Relaxed structures: amorphous Mo63Ir26Zr11

A learned potential made each cell by melting and quenching, and DFT then relaxed it at 0 K.

A cell of the glass, with its volume free (26 Ir, 63 Mo and 11 Zr atoms), relaxed in r2SCAN:
100
Lattice="11.7863 0 0 0 11.7863 0 0 0 11.7863" pbc="T T T"
Ir 0.897 6.861 0.109
Mo 3.438 1.004 0.189
Ir 2.104 3.338 0.275
Ir 5.408 5.7 0.334
Ir 0.131 9.593 0.459
Mo 3.486 10.16 0.519
Mo 9.418 4.658 0.999
Mo 9.021 9.589 1.015
Mo 6.033 10.618 1.099
Ir 10.493 0.141 1.152
Ir 3.584 7.647 1.261
Ir 4.586 3.41 1.388
Mo 1.281 0.087 1.508
Mo 6.342 8.033 1.536
Mo 10.265 7.267 1.552
Mo 8.758 2.178 1.728
Ir 11.377 2.64 1.687
Mo 2.772 5.312 1.835
Mo 5.954 1.307 2.196
Mo 6.977 4.145 2.286
Mo 0.246 4.988 2.265
Mo 0.953 7.477 2.566
Ir 8.283 11.553 2.743
Ir 8.06 6.471 2.846
Ir 2.047 9.688 2.751
Ir 3.829 11.738 2.828
Zr 2.512 2.368 2.858
Mo 5.184 5.918 3.011
Mo 4.754 9.237 3.131
Zr 11.054 10.116 3.187
Mo 8.26 9.021 3.573
Zr 9.624 4.249 3.762
Mo 10.346 1.261 3.854
Ir 10.599 7.013 4.032
Mo 3.288 7.379 4.049
Mo 4.807 3.388 4.128
Mo 7.312 2.002 4.178
Mo 2.199 5.128 4.214
Ir 0.443 3.172 4.28
Mo 6.184 11.038 4.384
Mo 1.335 0.333 4.455
Mo 6.295 7.771 4.626
Ir 7.117 4.878 4.94
Mo 2.97 10.357 5.177
Mo 4.428 1.005 5.295
Zr 0.942 8.216 5.406
Mo 8.986 11.56 5.404
Ir 9.957 9.218 5.603
Mo 4.528 5.497 5.688
Zr 11.629 5.16 6.045
Zr 8.787 6.819 5.987
Mo 11.294 1.725 6.221
Mo 8.752 2.605 6.227
Mo 4.318 8.455 6.317
Mo 0.026 11 6.334
Zr 2.511 2.951 6.379
Mo 7.208 9.603 6.353
Mo 5.843 3.14 6.494
Ir 6.909 0.698 6.704
Ir 2.331 6.268 6.723
Ir 6.277 6.636 7.155
Mo 4.81 10.876 7.182
Mo 2.256 0.19 7.423
Ir 8.021 4.67 7.623
Ir 11.182 8.102 7.623
Mo 2.242 9.386 7.843
Mo 9.459 0.485 8.179
Mo 4.249 4.433 8.184
Mo 4.516 1.431 8.322
Mo 10.257 3.275 8.343
Ir 9.068 9.527 8.283
Ir 1.084 4.357 8.37
Mo 10.363 5.853 8.452
Mo 6.22 8.832 8.614
Mo 0.114 1.353 8.723
Mo 4.021 7.298 8.701
Mo 1.18 6.939 8.941
Zr 7.276 2.493 9.022
Mo 8.188 7.132 8.982
Mo 0.06 10.22 8.981
Mo 7.068 11.338 9.007
Ir 2.425 2.325 9.477
Mo 6.146 5.419 9.612
Mo 4.315 10.609 9.739
Mo 8.883 4.736 10.334
Mo 1.807 11.372 10.344
Zr 10.516 7.941 10.541
Mo 9.993 11.07 10.491
Mo 4.62 3.286 10.591
Mo 2.229 8.621 10.591
Zr 3.038 5.574 10.683
Ir 5.683 0.904 10.779
Mo 9.72 2.128 10.757
Mo 7.61 9.311 10.803
Zr 11.753 4.5 10.88
Mo 5.057 8.095 10.905
Ir 0.421 1.527 11.26
Mo 7.942 0.404 11.743
Mo 7.035 3.275 11.701
Mo 7.872 6.806 11.702

A cell of the glass, with its volume free (26 Ir, 63 Mo and 11 Zr atoms), relaxed in r2SCAN:
100
Lattice="11.7752 0 0 0 11.7752 0 0 0 11.7752" pbc="T T T"
Ir 8.613 5.866 0.339
Mo 1.29 5.527 0.474
Mo 4.402 6.396 0.464
Mo 1.174 0.815 0.604
Mo 5.947 0.732 0.832
Ir 7.693 3.229 0.905
Mo 6.555 7.698 0.935
Ir 0.408 8.024 0.855
Zr 10.485 2.747 0.969
Mo 9.393 8.629 1.014
Mo 7.492 10.373 1.017
Mo 4.815 3.369 1.185
Mo 2.91 8.185 1.424
Mo 1.994 3.068 1.598
Mo 10.804 5.979 1.678
Mo 10.763 11.38 1.693
Mo 3.645 0.645 2.027
Ir 4.734 9.986 2.082
Ir 6.473 5.317 2.211
Mo 1.431 10.537 2.228
Mo 3.26 5.202 2.432
Ir 8.267 1.028 2.463
Mo 8.768 7.079 2.824
Ir 11.605 3.952 3.053
Mo 6.245 2.642 3.163
Mo 1.25 6.621 3.209
Mo 11.178 8.649 3.186
Mo 4.832 7.43 3.287
Mo 6.992 8.873 3.314
Mo 0.923 1.387 3.429
Zr 8.808 4.064 3.544
Mo 9.056 10.345 3.521
Mo 3.608 2.472 3.795
Zr 6.113 11.543 3.911
Mo 10.262 1.335 4.081
Ir 2.275 8.987 4.064
Mo 5.038 4.717 4.356
Mo 2.929 11.53 4.471
Mo 1.918 4.151 4.728
Mo 11.017 6.041 4.697
Ir 7.134 6.486 4.711
Mo 11.639 10.724 4.718
Mo 3.161 6.649 5.103
Mo 7.759 1.463 5.224
Mo 4.636 9.458 5.152
Mo 9.459 8.344 5.334
Mo 11.464 3.374 5.73
Mo 5.051 1.898 5.817
Mo 0.506 8.284 5.779
Mo 7.047 9.049 5.862
Mo 6.81 4.097 6.041
Mo 9.101 11.187 5.992
Ir 9.096 5.293 6.136
Mo 2.264 1.639 6.175
Mo 5.248 6.738 6.475
Mo 11.475 0.927 6.616
Mo 3.797 4.111 6.609
Mo 9.224 2.746 6.69
Mo 1.165 5.943 6.743
Mo 2.999 8.594 6.902
Ir 1.545 10.832 6.865
Mo 4.085 11.397 7.114
Ir 6.673 11.354 7.153
Mo 7.562 7.027 7.459
Ir 10.228 7.323 7.613
Mo 1.603 3.514 7.839
Zr 10.995 9.951 7.914
Mo 10.905 4.91 8.005
Zr 6.7 2.093 8.076
Mo 5.427 9.119 8.217
Ir 8.334 9.429 8.202
Mo 3.327 6.478 8.251
Ir 5.62 4.641 8.433
Ir 4.003 2.204 8.513
Ir 0.98 8.047 8.546
Zr 9.155 0.408 8.666
Mo 11.029 2.629 8.789
Zr 8.336 5.047 9.149
Ir 2.885 9.909 9.149
Zr 1.748 0.718 9.207
Ir 1.151 5.542 9.626
Mo 5.52 6.953 9.674
Mo 4.659 11.733 9.71
Mo 6.952 10.852 9.995
Ir 8.715 2.677 10.16
Zr 3.488 4.319 10.304
Zr 10.739 7.292 10.345
Mo 7.711 8.056 10.43
Mo 5.978 2.384 10.62
Mo 2.667 7.609 10.597
Ir 11 0.768 10.728
Ir 9.505 10.198 10.681
Ir 0.969 3.03 10.832
Ir 10.648 4.676 10.773
Zr 0.541 10.008 10.96
Mo 6.348 4.986 11.202
Mo 5.145 9.33 11.16
Ir 3.435 1.733 11.295
Mo 8.42 0.676 11.685
Ir 3.023 10.775 11.762

A cell of the glass, with its volume free (26 Ir, 63 Mo and 11 Zr atoms), relaxed in r2SCAN:
100
Lattice="11.7821 0 0 0 11.7821 0 0 0 11.7821" pbc="T T T"
Ir 11.033 0.744 0.166
Mo 10.053 6.428 0.224
Mo 3.727 0.619 0.336
Mo 8.486 1.977 0.293
Mo 11.143 9.429 0.299
Ir 1.552 11.079 0.325
Ir 0.892 6.988 0.428
Ir 5.068 5.151 0.713
Mo 10.502 3.448 0.97
Mo 8.946 10.869 0.971
Mo 7.814 4.918 1.195
Mo 4.193 9.875 1.163
Mo 5.993 2.562 1.413
Mo 8.526 7.91 1.81
Mo 5.968 7.466 2.021
Mo 0.724 4.833 2.054
Ir 0.835 1.801 2.18
Zr 3.181 6.787 2.156
Zr 3.205 3.135 2.328
Mo 6.591 10.175 2.275
Mo 11.266 7.846 2.407
Mo 11.616 10.86 2.401
Ir 10.041 1.29 2.615
Ir 1.934 9.216 2.561
Mo 4.925 0.438 2.681
Mo 7.593 0.75 2.661
Ir 10.048 5.42 2.742
Mo 2.434 11.723 2.975
Mo 8.314 3.381 3.13
Mo 5.524 4.595 3.24
Mo 9.344 10.198 3.345
Ir 7.555 6.017 3.686
Mo 11.302 3.241 3.917
Ir 6.079 2.271 4.249
Ir 2.719 5.01 4.241
Ir 7.164 8.673 4.222
Zr 4.456 9.583 4.175
Ir 0.233 6.173 4.441
Ir 9.61 7.569 4.385
Mo 5.089 6.714 4.533
Mo 0.124 8.956 4.731
Ir 2.63 7.694 4.825
Zr 11.223 0.233 4.921
Mo 1.689 1.945 4.879
Mo 6.892 11.392 4.909
Mo 4.045 0.763 5.065
Mo 8.62 1.91 5.117
Mo 2.019 10.659 5.425
Zr 9.62 4.991 5.569
Mo 4.148 3.303 5.692
Mo 9.277 9.652 5.803
Ir 6.841 4.313 5.909
Zr 1.15 4.459 6.357
Zr 7.434 7.098 6.46
Ir 10.889 2.531 6.627
Mo 6.344 1.317 6.811
Ir 10.555 7.326 6.868
Ir 6.914 9.703 6.889
Zr 4.3 5.774 6.96
Mo 1.399 7.53 6.97
Mo 4.277 8.535 6.972
Ir 4.594 11.007 7.087
Mo 11.527 9.848 7.18
Mo 2.997 1.391 7.296
Zr 9.199 0.246 7.52
Mo 0.476 0.59 7.612
Mo 8.491 3.226 7.743
Mo 5.551 3.207 8.232
Ir 10.686 4.765 8.196
Ir 9.153 9.189 8.369
Zr 2.237 10.255 8.475
Mo 7.103 5.329 8.592
Mo 0.748 2.925 8.801
Mo 3.108 3.456 8.751
Ir 1.758 5.631 8.768
Mo 9.195 6.615 9.067
Mo 3.279 7.708 9.102
Mo 6.112 7.888 9.076
Mo 6.71 10.715 9.131
Mo 4.808 0.926 9.277
Ir 7.595 1.557 9.431
Zr 0.003 7.81 9.571
Mo 10.473 2.077 9.818
Mo 11.527 10.899 9.767
Mo 4.692 5.5 9.853
Ir 2.198 0.902 9.951
Mo 4.486 10.171 10.211
Mo 9.072 11.351 10.335
Mo 9.053 4.266 10.46
Mo 6.592 3.638 10.725
Mo 11.686 4.874 10.685
Mo 8.996 8.68 10.83
Mo 4.13 2.932 11.116
Mo 7.171 6.56 11.213
Mo 2.261 8.848 11.338
Mo 2.544 5.158 11.381
Ir 4.629 7.63 11.473
Mo 1.327 2.765 11.589
Mo 6.692 9.393 11.61
Mo 6.27 0.422 11.718

A cell of the glass, with its volume free (26 Ir, 63 Mo and 11 Zr atoms), relaxed in r2SCAN:
100
Lattice="11.7771 0 0 0 11.7771 0 0 0 11.7771" pbc="T T T"
Zr 7.479 2.181 0.031
Mo 6.872 7.069 0.029
Ir 9.559 7.299 0.001
Zr 4.044 2.728 0.062
Ir 6.346 9.646 0.335
Ir 0.021 11.134 0.471
Mo 2.554 0.234 0.689
Ir 5.443 0.428 0.803
Ir 1.445 4.54 0.822
Ir 6.087 4.554 1.28
Ir 11.657 8.384 1.325
Mo 4.068 9.76 1.433
Mo 10.053 1.037 1.486
Zr 11.08 5.834 1.807
Mo 2.41 7.255 1.806
Mo 7.937 11.517 1.809
Ir 8.091 8.655 2.048
Mo 5.323 7.336 2.143
Ir 2.394 2.477 2.245
Mo 8.725 3.381 2.236
Ir 11.49 3.032 2.38
Mo 3.561 5.067 2.389
Mo 7.984 5.993 2.547
Mo 1.599 10.14 2.592
Mo 10.34 10.282 2.596
Mo 4.932 2.832 2.862
Mo 3.712 0.246 2.952
Mo 0.633 0.687 3.134
Mo 6.089 10.229 3.065
Ir 6.663 1.172 3.406
Mo 9.81 7.873 3.785
Mo 9.445 1.183 4.012
Mo 0.923 8.343 4.001
Mo 3.904 8.986 4
Ir 5.846 5.33 4.055
Zr 1.419 4.106 4.236
Mo 10.053 4.329 4.311
Ir 6.78 7.915 4.343
Mo 3.146 6.494 4.471
Mo 7.338 3.299 4.636
Mo 8.343 10.168 4.572
Mo 11.341 10.619 4.822
Ir 2.54 1.699 4.961
Mo 8.497 6.053 5.198
Mo 2.296 10.725 5.155
Mo 4.816 0.175 5.256
Mo 11.59 2.017 5.367
Zr 11.762 6.506 5.545
Zr 4.372 3.729 5.835
Mo 7.381 0.564 5.857
Mo 5.76 9.729 6.002
Mo 5.094 6.834 6.113
Mo 9.966 8.56 6.38
Mo 9.966 0.234 6.498
Mo 9.153 3.071 6.47
Mo 2.523 8.223 6.473
Ir 2.37 5.389 6.706
Ir 0.996 0.373 7.044
Mo 11.545 4.385 7.115
Mo 6.911 4.961 7.159
Mo 7.347 7.715 7.168
Ir 1.814 2.913 7.254
Mo 0.388 9.566 7.331
Mo 3.903 1.344 7.461
Mo 6.455 2.519 7.468
Mo 9.611 5.849 7.602
Mo 8.113 10.254 7.579
Mo 3.157 10.699 7.576
Mo 5.942 11.526 7.937
Ir 0.367 7.065 8.2
Mo 4.738 8.729 8.184
Mo 8.368 1.262 8.582
Zr 11.284 2.135 8.673
Mo 3.154 6.557 8.709
Mo 10.424 10.908 8.759
Ir 4.06 3.874 8.885
Mo 9.639 8.399 8.976
Mo 5.627 6.385 9.11
Ir 8.793 3.75 9.221
Ir 2.219 8.842 9.226
Mo 2.424 1.565 9.571
Mo 8.091 6.415 9.559
Ir 6.857 8.959 9.607
Zr 1.446 4.4 9.819
Mo 1.011 11.275 9.837
Ir 5.457 1.615 9.854
Ir 10.731 5.505 10.024
Mo 6.384 4.206 10.183
Zr 4.229 10.923 10.296
Mo 11.647 8.791 10.439
Mo 7.26 11.412 10.382
Ir 9.978 0.894 10.7
Mo 4.344 8.181 10.947
Ir 1.554 6.819 11.057
Zr 4.069 5.649 11.455
Mo 10.527 3.407 11.64
Zr 9.311 9.965 11.622
Mo 0.85 1.928 11.663
Mo 8.593 4.899 11.773
Mo 1.991 9.391 11.76

A cell of the glass, with its volume free (26 Ir, 63 Mo and 11 Zr atoms), relaxed in r2SCAN:
100
Lattice="11.7723 0 0 0 11.7723 0 0 0 11.7723" pbc="T T T"
Mo 0.891 1.567 0.106
Mo 6.287 11.546 0.125
Mo 4.089 1.429 0.206
Ir 1.794 3.95 0.384
Mo 0.489 6.445 0.355
Mo 5.172 7.87 0.459
Ir 11.196 8.964 0.597
Mo 10.95 4.216 0.985
Mo 3.105 6.29 0.96
Mo 3.984 10.347 1.015
Mo 6.476 2.759 1.061
Mo 1.421 10.877 1.116
Mo 9.459 2.233 1.3
Mo 10.817 11.735 1.575
Mo 8.345 4.906 1.676
Mo 1.86 8.306 1.757
Mo 9.003 9.459 1.994
Ir 8.033 0.275 2.107
Mo 3.595 3.456 2.06
Mo 5.792 5.354 2.207
Mo 7.351 7.467 2.311
Mo 6.347 9.966 2.292
Ir 2.718 0.978 2.404
Mo 10.422 6.815 2.51
Mo 5.395 0.929 2.68
Mo 0.571 2.49 2.785
Mo 0.971 5.329 2.899
Ir 4.487 8.111 2.99
Mo 7.685 2.784 3.353
Mo 2.797 10.234 3.474
Mo 10.231 3.99 3.563
Mo 3.427 5.794 3.63
Zr 11.435 9.49 3.558
Ir 10.099 1.117 3.849
Ir 0.725 0.066 3.935
Mo 5.282 3.516 4.056
Mo 8.344 5.651 4.083
Ir 1.5 7.73 4.134
Ir 4.986 10.776 4.418
Ir 2.509 3.473 4.486
Ir 9.097 8.474 4.472
Mo 5.927 6.294 4.745
Zr 7.992 11.117 4.692
Ir 6.436 8.731 4.99
Zr 3.309 1.1 5.139
Mo 10.916 6.624 5.076
Ir 6.212 1.35 5.249
Ir 0.004 3.549 5.452
Mo 1.67 5.651 5.684
Zr 3.676 8.135 5.678
Mo 1.888 10.443 5.928
Zr 8.98 2.038 5.968
Ir 7.028 4.109 5.968
Ir 4.249 5.112 6.248
Mo 10.626 10.581 6.181
Mo 0.274 0.906 6.365
Mo 7.93 6.916 6.447
Mo 9.663 4.928 6.526
Ir 0.877 8.155 6.729
Ir 8.068 9.629 7.075
Zr 5.21 10.77 7.129
Zr 5.237 2.485 7.424
Zr 2.02 3.343 7.432
Mo 10.143 7.951 7.35
Mo 5.582 7.908 7.586
Ir 7.413 0.656 7.705
Mo 0.067 5.605 7.686
Ir 10.9 2.802 7.849
Mo 2.783 0.455 7.886
Mo 2.721 6.661 7.947
Mo 6.305 5.576 8.19
Ir 3.088 9.274 8.283
Mo 0.637 10.301 8.271
Mo 9.867 11.757 8.311
Zr 8.335 3.355 8.556
Ir 4.069 4.501 8.844
Ir 9.153 6.055 9.003
Mo 0.727 1.197 9.156
Mo 7.282 7.848 9.272
Mo 7.312 10.517 9.429
Ir 5.098 0.642 9.488
Mo 9.722 9.196 9.609
Mo 0.1 7.703 9.653
Mo 2.96 2.481 10.009
Zr 11.309 4.3 10.041
Mo 4.308 7.056 9.972
Mo 2.018 5.604 10.092
Mo 4.947 9.681 10.21
Mo 5.936 3.077 10.268
Mo 2.729 11.269 10.362
Mo 7.692 1.289 10.457
Mo 10.393 1.64 10.7
Mo 11.689 10.813 10.657
Mo 2.225 8.639 10.878
Ir 8.614 3.894 11.108
Mo 6.834 5.848 11.277
Mo 9.127 11.121 11.445
Mo 4.553 4.656 11.554
Zr 9.443 6.918 11.603
Ir 7.48 8.891 11.651
